Relaxed crystal structures

VNiGa (P63/mmc), relaxed in PBEsol:
{"group": "P6_3/mmc", "cell": {"a": 4.117, "c": 5.055}, "sites": [["V", "2a", 0, 0, 0], ["Ni", "2c", "1/3", "2/3", 0.25], ["Ga", "2d", "1/3", "2/3", 0.75]]}
